Relaxed structures: P-4m2 Si3Ge(210) [diamond structure (310)] on Fd-3m Ge(100)

2 cells of Si3Ge(210) on 6 of Ge(100), with [001] along [001]; the film is strained by +2.9% and −1.9% in the plane and −0.5% along its normal. The learned potential PET-MAD placed the film on the substrate, for up to three pairs of terminations. DFT then relaxed up to 6 Å on each side of the interface, with the rest of the substrate held and the rest of the film rigid, and the same atoms of each slab alone.

The interface (Ge122H24Si78), relaxed in r2SCAN+rVV10:
224
Lattice="4.0008 4.0008 0 -12.0024 12.0024 0 0 0 60.48" pbc="T T F"
H 1.194 2.016 6.949
H -2.807 6.017 6.949
H 1.194 6.017 6.949
H -6.807 10.017 6.949
H -2.807 10.017 6.949
H -6.807 14.018 6.949
H -1.188 2.007 6.954
H -5.189 6.008 6.954
H -1.188 6.008 6.954
H -9.19 10.009 6.954
H -5.189 10.009 6.954
H -9.19 14.01 6.954
Ge 0.005 2.009 7.893
Ge -3.996 6.01 7.893
Ge 0.005 6.01 7.893
Ge -7.996 10.011 7.893
Ge -3.996 10.011 7.893
Ge -7.996 14.011 7.893
Ge 0.003 0.008 9.271
Ge -3.997 4.009 9.271
Ge 0.003 4.009 9.271
Ge -7.998 8.01 9.271
Ge -3.997 8.01 9.271
Ge -7.998 12.011 9.271
Ge -1.997 4.005 10.68
Ge 2.004 4.006 10.68
Ge -5.998 8.006 10.68
Ge -1.997 8.006 10.68
Ge -9.999 12.007 10.68
Ge -5.998 12.007 10.68
Ge -1.999 2.005 12.101
Ge 2.001 2.005 12.101
Ge -6 6.005 12.101
Ge -1.999 6.005 12.101
Ge -10.001 10.006 12.101
Ge -6 10.006 12.101
Ge 0 2 13.518
Ge -4.001 6.001 13.518
Ge 0 6.001 13.518
Ge -8.002 10.002 13.518
Ge -4.001 10.002 13.518
Ge -8.002 14.003 13.518
Ge 0 0 14.932
Ge -4.001 4.001 14.932
Ge 0 4.001 14.932
Ge -8.002 8.002 14.932
Ge -4.001 8.002 14.932
Ge -8.002 12.002 14.932
Ge -2 4.001 16.347
Ge 2 4.001 16.347
Ge -6.001 8.002 16.347
Ge -2 8.002 16.347
Ge -10.002 12.002 16.347
Ge -6.001 12.002 16.347
Ge -2 2 17.761
Ge 2 2 17.761
Ge -6.001 6.001 17.761
Ge -2 6.001 17.761
Ge -10.002 10.002 17.761
Ge -6.001 10.002 17.761
Ge 0 2 19.176
Ge -4.001 6.001 19.176
Ge 0 6.001 19.176
Ge -8.002 10.002 19.176
Ge -4.001 10.002 19.176
Ge -8.002 14.003 19.176
Ge 0 0 20.59
Ge -4.001 4.001 20.59
Ge 0 4.001 20.59
Ge -8.002 8.002 20.59
Ge -4.001 8.002 20.59
Ge -8.002 12.002 20.59
Ge -2 4.001 22.005
Ge 2 4.001 22.005
Ge -6.001 8.002 22.005
Ge -2 8.002 22.005
Ge -10.002 12.002 22.005
Ge -6.001 12.002 22.005
Ge -2 2 23.419
Ge 2 2 23.419
Ge -6.001 6.001 23.419
Ge -2 6.001 23.419
Ge -10.002 10.002 23.419
Ge -6.001 10.002 23.419
Ge 0.01 5.974 24.755
Ge -4.007 10.109 24.781
Ge -0.004 1.978 24.87
Ge -3.985 6.041 24.855
Ge -8.024 9.961 24.898
Ge -8.016 13.923 24.856
Ge -3.889 3.923 26.145
Ge 3.915 3.917 26.246
Ge 0.031 4.051 26.231
Ge -4.053 8.16 26.156
Ge -8.034 11.93 26.357
Ge -4.009 11.964 26.387
Ge -1.95 8.124 27.352
Ge -1.925 3.997 27.668
Ge 1.939 4.086 27.747
Ge -10.146 11.931 27.694
Ge -5.936 8.056 27.774
Ge -6.036 11.813 27.845
Ge -2.564 6.16 28.655
Ge -5.183 5.987 28.795
Ge 1.537 1.995 29.045
Ge -6.199 13.878 29.096
Ge -1.418 2.005 29.301
Ge -6.148 9.846 29.514
Si -8.344 13.791 30.25
Si -1.458 7.011 30.586
Si -8.357 9.857 30.683
Si -2.995 3.222 30.947
Ge -2.175 9.304 30.92
Ge 3.477 3.905 31.265
Si -4.507 9.798 31.466
Si 1.143 3.774 31.693
Si -8.517 11.959 31.762
Si -2.5 5.427 31.935
Ge -4.667 12.069 32.4
Si -4.684 5.995 32.648
Si -10.671 12.161 32.712
Ge 1.131 5.846 32.843
Si -4.937 8.257 33.351
Si -6.882 12.209 33.433
Si 1.08 2.301 33.543
Si -1.049 6.06 33.694
Si -7.129 8.433 34.262
Ge -7.134 14.42 34.333
Si -1.135 2.421 34.375
Ge -1.184 8.387 34.379
Si -3.412 8.613 35.184
Si -7.336 10.625 35.181
Si -9.35 14.614 35.244
Si -1.378 4.53 35.36
Ge 2.45 4.823 36.082
Si -3.549 4.853 36.09
Ge -3.552 10.825 36.082
Si -9.55 10.854 36.09
Si 0.231 4.994 36.953
Si -3.76 7.032 36.96
Si -5.77 10.995 36.953
Si -9.761 13.033 36.96
Si 0.052 1.253 37.812
Ge 0.049 7.224 37.804
Si -5.949 7.254 37.812
Ge -5.952 13.225 37.804
Si -0.159 3.431 38.682
Si -2.169 7.395 38.675
Si -6.16 9.432 38.682
Si -8.171 13.396 38.675
Si -2.349 3.653 39.534
Ge -2.351 9.624 39.526
Si -8.35 9.654 39.534
Ge -8.353 15.626 39.526
Si 1.431 3.794 40.396
Si -2.56 5.832 40.404
Si -4.57 9.795 40.396
Si -8.561 11.833 40.404
Ge 1.249 6.024 41.248
Ge -4.752 12.025 41.248
Si -4.749 6.053 41.256
Si -10.75 12.055 41.256
Si 1.041 2.231 42.126
Si -0.969 6.194 42.118
Si -4.96 8.232 42.126
Si -6.97 12.196 42.118
Si -1.148 2.453 42.978
Ge -1.151 8.424 42.97
Si -7.15 8.454 42.978
Ge -7.152 14.425 42.97
Si -1.359 4.631 43.848
Si -3.37 8.595 43.84
Si -7.361 10.633 43.848
Si -9.371 14.596 43.84
Ge 2.45 4.823 44.692
Si -3.549 4.853 44.7
Ge -3.552 10.825 44.692
Si -9.55 10.854 44.7
Si 0.231 4.994 45.562
Si -3.76 7.032 45.57
Si -5.77 10.995 45.562
Si -9.761 13.033 45.57
Si 0.052 1.253 46.422
Ge 0.049 7.224 46.414
Si -5.949 7.254 46.422
Ge -5.952 13.225 46.414
Si -0.157 3.435 47.285
Si -2.18 7.406 47.279
Si -6.159 9.436 47.285
Si -8.182 13.407 47.279
Si -2.339 3.661 48.141
Ge -2.366 9.626 48.145
Si -8.34 9.662 48.141
Ge -8.367 15.627 48.145
Si 1.409 3.835 49.005
Si -2.564 5.842 49
Si -4.592 9.836 49.005
Si -8.566 11.843 49
Si -4.741 6.05 49.849
Si -10.742 12.051 49.849
Ge 1.204 6.069 49.871
Ge -4.798 12.071 49.871
Si 0.945 2.222 50.651
Si -1.016 6.25 50.732
Si -5.057 8.223 50.651
Si -7.017 12.252 50.732
Si -1.18 2.486 51.573
Si -7.181 8.487 51.573
Ge -1.054 8.468 51.6
Ge -7.055 14.47 51.6
H 1.869 2.424 51.799
H -4.132 8.425 51.799
H -2.302 8.803 52.401
H -8.303 14.805 52.401
Si -1.029 4.657 52.458
Si -7.031 10.658 52.458
H -3.906 4.572 52.593
H -9.907 10.573 52.593
H -1.338 1.489 52.675
H -7.339 7.491 52.675
H 0.31 4.729 53.11
H -5.691 10.731 53.11
H -2.028 4.964 53.514
H -8.029 10.965 53.514

The strained slab of P-4m2 Si3Ge(210) [diamond structure (310)] alone (Ge26H12Si78), relaxed in r2SCAN+rVV10:
116
Lattice="4.0008 4.0008 0 -12.0024 12.0024 0 0 0 36" pbc="T T F"
Si -1.493 7.358 6.173
Si -7.495 13.359 6.171
Si -3.43 3.626 7.255
Ge -2.437 9.184 7.312
Si -9.432 9.627 7.255
Ge -8.438 15.185 7.312
Si 1.217 3.613 7.494
Si -4.785 9.614 7.493
Si -2.506 5.779 7.684
Si -8.508 11.781 7.684
Ge 1.255 5.797 8.603
Si -4.685 6.124 8.61
Ge -4.746 11.798 8.603
Si -10.686 12.125 8.61
Si 1.037 2.278 9.471
Si -0.992 6.044 9.5
Si -4.964 8.28 9.471
Si -6.994 12.046 9.5
Si -1.167 2.382 10.323
Ge -1.175 8.345 10.29
Si -7.169 8.383 10.322
Ge -7.177 14.346 10.291
Si -1.408 4.537 11.244
Si -3.398 8.555 11.202
Si -7.409 10.538 11.244
Si -9.399 14.557 11.202
Si -3.59 4.801 12.066
Ge 2.408 4.771 12.058
Si -9.591 10.802 12.066
Ge -3.593 10.772 12.058
Si 0.19 4.942 12.929
Si -3.801 6.979 12.936
Si -5.811 10.943 12.929
Si -9.802 12.981 12.936
Si 0.011 1.2 13.788
Si -5.991 7.201 13.788
Ge 0.008 7.172 13.78
Ge -5.993 13.173 13.78
Si -0.2 3.379 14.658
Si -2.211 7.342 14.651
Si -6.202 9.38 14.658
Si -8.212 13.344 14.651
Si -2.39 3.601 15.51
Si -8.391 9.602 15.51
Ge -2.393 9.572 15.502
Ge -8.394 15.573 15.502
Si 1.39 3.742 16.372
Si -2.601 5.779 16.38
Si -4.611 9.743 16.372
Si -8.602 11.78 16.38
Si -4.79 6.001 17.232
Ge 1.208 5.971 17.224
Si -10.792 12.002 17.232
Ge -4.793 11.973 17.224
Si 1 2.178 18.102
Si -1.01 6.142 18.094
Si -5.001 8.18 18.102
Si -7.012 12.143 18.094
Ge -1.192 8.372 18.946
Ge -7.194 14.373 18.946
Si -1.19 2.4 18.954
Si -7.191 8.402 18.954
Si -1.401 4.579 19.824
Si -3.411 8.543 19.816
Si -7.402 10.58 19.824
Si -9.412 14.544 19.816
Si -3.59 4.801 20.676
Ge 2.408 4.771 20.668
Si -9.591 10.802 20.676
Ge -3.593 10.772 20.668
Si 0.19 4.942 21.538
Si -3.801 6.979 21.546
Si -5.811 10.943 21.538
Si -9.802 12.981 21.546
Si 0.011 1.2 22.398
Si -5.991 7.201 22.398
Ge 0.008 7.172 22.39
Ge -5.993 13.173 22.39
Si -0.199 3.383 23.261
Si -2.222 7.353 23.255
Si -6.2 9.384 23.261
Si -8.223 13.355 23.255
Si -2.38 3.608 24.117
Si -8.381 9.61 24.117
Ge -2.407 9.573 24.121
Ge -8.408 15.574 24.121
Si 1.368 3.783 24.981
Si -2.606 5.789 24.976
Si -4.634 9.784 24.981
Si -8.607 11.79 24.976
Si -4.782 5.998 25.825
Ge 1.162 6.017 25.847
Si -10.783 11.999 25.825
Ge -4.839 12.018 25.847
Si 0.903 2.169 26.627
Si -5.098 8.17 26.627
Si -1.057 6.198 26.708
Si -7.058 12.199 26.708
Si -1.221 2.433 27.549
Si -7.223 8.434 27.549
Ge -1.095 8.416 27.576
Ge -7.096 14.417 27.576
H 1.828 2.371 27.775
H -4.173 8.372 27.775
Si -1.071 4.604 28.434
H -2.343 8.751 28.377
Si -7.072 10.605 28.434
H -8.344 14.752 28.377
H -3.947 4.519 28.569
H -9.949 10.52 28.569
H -1.379 1.437 28.651
H -7.38 7.438 28.651
H 0.269 4.677 29.087
H -5.732 10.678 29.087
H -2.069 4.911 29.49
H -8.07 10.912 29.49
